Relaxed crystal structures

Rb2Si4O9 (P-1), relaxed in r2SCAN:
{"group": "P-1", "cell": {"a": 4.98, "b": 8.7, "c": 12.398, "alpha": 69.93, "beta": 89.34, "gamma": 89.03}, "sites": [["Rb", "2i", 0.2404, 0.4364, 0.1427], ["Rb", "2i", 0.2575, 0.9236, 0.6449], ["Si", "2i", 0.2072, 0.9375, 0.1448], ["Si", "2i", 0.2126, 0.6895, 0.3958], ["Si", "2i", 0.288, 0.324, 0.4527], ["Si", "2i", 0.2925, 0.8405, 0.9359], ["O", "2i", 0.0966, 0.296, 0.5672], ["O", "2i", 0.1017, 0.9993, 0.8643], ["O", "2i", 0.2315, 0.2065, 0.3847], ["O", "2i", 0.2437, 0.6821, 0.9071], ["O", "2i", 0.2527, 0.8139, 0.0736], ["O", "2i", 0.2634, 0.5191, 0.3729], ["O", "2i", 0.273, 0.8402, 0.2788], ["O", "2i", 0.3992, 0.0941, 0.0988], ["O", "2i", 0.4044, 0.7058, 0.4953]]}

Rb2Si4O9 (P-1), relaxed in r2SCAN:
{"group": "P-1", "cell": {"a": 8.108, "b": 9.235, "c": 10.172, "alpha": 104.59, "beta": 113.8, "gamma": 54.11}, "sites": [["Rb", "2i", 0.6238, 0.0259, 0.3813], ["Rb", "2i", 0.5539, 0.553, 0.3363], ["Si", "2i", 0.2618, 0.9399, 0.9464], ["Si", "2i", 0.2607, 0.2667, 0.9444], ["Si", "2i", 0.118, 0.0861, 0.2243], ["Si", "2i", 0.1341, 0.4134, 0.2353], ["O", "2i", 0.1522, 1.0424, 0.0678], ["O", "2i", 0.1833, 0.3391, 0.0816], ["O", "2i", 0.1232, 0.876, 0.8123], ["O", "2i", 0.1032, 0.3957, 0.8082], ["O", "2i", 0.2826, 0.0756, 0.8873], ["O", "2i", 0.0855, 0.282, 0.2737], ["O", "2i", 0.5029, 0.7666, 0.0116], ["O", "2i", 0.3069, -0.0636, 0.3361], ["O", "2i", 0.3211, 0.4239, 0.3582]]}

Rb2Si4O9 (P21/m), relaxed in r2SCAN:
{"group": "P2_1/m", "cell": {"a": 7.138, "b": 8.469, "c": 9.361, "beta": 109}, "sites": [["Rb", "2e", 0.0454, 0.25, 0.4569], ["Rb", "2e", 0.595, 0.25, 0.5872], ["Si", "4f", 0.2186, 0.5602, 0.0139], ["Si", "4f", 0.3936, 0.5579, 0.7533], ["O", "2a", 0, 0, 0], ["O", "2e", 0.6056, 0.25, 0.2431], ["O", "2e", 0.7828, 0.25, 0.9776], ["O", "4f", 0.2756, 0.5017, 0.8698], ["O", "4f", 0.2978, 0.0082, 0.5892], ["O", "4f", 0.3732, 0.003, 0.1707]]}

Rb2Si4O9 (C2/m), relaxed in r2SCAN:
{"group": "C2/m", "cell": {"a": 14.02, "b": 8.077, "c": 9.255, "beta": 110.28}, "sites": [["Rb", "4i", 0.0282, 0, 0.335], ["Rb", "4i", 0.3174, 0, 0.595], ["Si", "8j", 0.1129, 0.3003, 0.0164], ["Si", "8j", 0.1858, 0.3012, 0.7375], ["O", "4g", 0, 0.2367, 0], ["O", "4i", 0.3326, 0, 0.2799], ["O", "4i", 0.383, 0, 0.9677], ["O", "8j", 0.1351, 0.2393, 0.8658], ["O", "8j", 0.1456, 0.2055, 0.5819], ["O", "8j", 0.1895, 0.2218, 0.1736]]}

K2Si4O9 (C2/m), relaxed in r2SCAN:
{"group": "C2/m", "cell": {"a": 14.062, "b": 7.973, "c": 8.951, "beta": 111.64}, "sites": [["K", "4i", 0.0255, 0, 0.3365], ["K", "4i", 0.3049, 0, 0.591], ["Si", "8j", 0.1117, 0.2976, 0.0135], ["Si", "8j", 0.1814, 0.2992, 0.7257], ["O", "4g", 0, 0.2306, 0], ["O", "4i", 0.3382, 0, 0.2939], ["O", "4i", 0.3857, 0, 0.9724], ["O", "8j", 0.1298, 0.2348, 0.8551], ["O", "8j", 0.143, 0.2022, 0.5632], ["O", "8j", 0.1932, 0.2221, 0.1769]]}

Fr2Si4O9 (C2/m), relaxed in r2SCAN:
{"group": "C2/m", "cell": {"a": 14.014, "b": 8.3, "c": 9.82, "beta": 109.39}, "sites": [["Fr", "4i", 0.0372, 0, 0.3316], ["Fr", "4i", 0.3414, 0, 0.6024], ["Si", "8j", 0.1135, 0.3064, 0.0149], ["Si", "8j", 0.1905, 0.3056, 0.7532], ["O", "4g", 0, 0.2497, 0], ["O", "4i", 0.3242, 0, 0.2656], ["O", "4i", 0.378, 0, 0.9647], ["O", "8j", 0.1346, 0.2511, 0.8707], ["O", "8j", 0.1518, 0.2114, 0.6076], ["O", "8j", 0.1869, 0.2212, 0.1586]]}

Fr2Si4O9 (P-1), relaxed in r2SCAN:
{"group": "P-1", "cell": {"a": 5.025, "b": 9.282, "c": 13.009, "alpha": 68.21, "beta": 88.56, "gamma": 88.03}, "sites": [["Fr", "2i", 0.2396, 0.4402, 0.1457], ["Fr", "2i", 0.2494, 0.9248, 0.6427], ["Si", "2i", 0.2183, 0.9292, 0.1435], ["Si", "2i", 0.2213, 0.6813, 0.3921], ["Si", "2i", 0.2902, 0.33, 0.4641], ["Si", "2i", 0.2915, 0.859, 0.9329], ["O", "2i", 0.0847, 0.3134, 0.5683], ["O", "2i", 0.087, 0.0073, 0.8712], ["O", "2i", 0.2309, 0.2225, 0.3995], ["O", "2i", 0.2378, 0.7085, 0.9101], ["O", "2i", 0.2845, 0.8305, 0.0659], ["O", "2i", 0.2941, 0.5151, 0.3835], ["O", "2i", 0.2588, 0.816, 0.2714], ["O", "2i", 0.4123, 0.0744, 0.1155], ["O", "2i", 0.4143, 0.7152, 0.4777]]}

Rb2Si4O9 (P-1), relaxed in r2SCAN:
{"group": "P-1", "cell": {"a": 7.648, "b": 9.229, "c": 9.466, "alpha": 98.79, "beta": 113.04, "gamma": 57.19}, "sites": [["Rb", "2i", 0.7117, 0.0207, 0.3907], ["Rb", "2i", 0.5719, 0.5175, 0.318], ["Si", "2i", 0.3071, 0.924, 0.0588], ["Si", "2i", 0.2287, 0.2517, 0.9341], ["Si", "2i", 0.9875, 0.1733, 0.2052], ["Si", "2i", 0.1688, 0.4064, 0.2366], ["O", "2i", 0.2369, 0.0105, 0.2051], ["O", "2i", 0.2819, 0.321, 0.1029], ["O", "2i", 0.1912, 0.8169, 0.97], ["O", "2i", -0.013, 0.3828, 0.8097], ["O", "2i", 0.2435, 0.0698, 0.94], ["O", "2i", 0.9864, 0.3509, 0.2021], ["O", "2i", 0.5785, 0.7911, 0.1292], ["O", "2i", 0.9283, 0.1565, 0.3393], ["O", "2i", 0.3589, 0.3575, 0.399]]}

Rb2Si4O9 (P-1), relaxed in r2SCAN0:
{"group": "P-1", "cell": {"a": 7.636, "b": 9.183, "c": 9.494, "alpha": 98.91, "beta": 113.08, "gamma": 57.29}, "sites": [["Rb", "2i", 0.7119, 0.0222, 0.3892], ["Rb", "2i", 0.581, 0.5132, 0.3234], ["Si", "2i", 0.3065, 0.9239, 0.0568], ["Si", "2i", 0.2295, 0.2523, 0.9347], ["Si", "2i", 0.992, 0.1703, 0.2062], ["Si", "2i", 0.1684, 0.4073, 0.2356], ["O", "2i", 0.2379, 0.0091, 0.2026], ["O", "2i", 0.2776, 0.3237, 0.1015], ["O", "2i", 0.1881, 0.8194, 0.9664], ["O", "2i", 0.9909, 0.3826, 0.8099], ["O", "2i", 0.2447, 0.0706, 0.9412], ["O", "2i", 0.9914, 0.3477, 0.2047], ["O", "2i", 0.576, 0.7906, 0.1251], ["O", "2i", 0.9359, 0.1519, 0.3401], ["O", "2i", 0.3591, 0.3598, 0.3957]]}
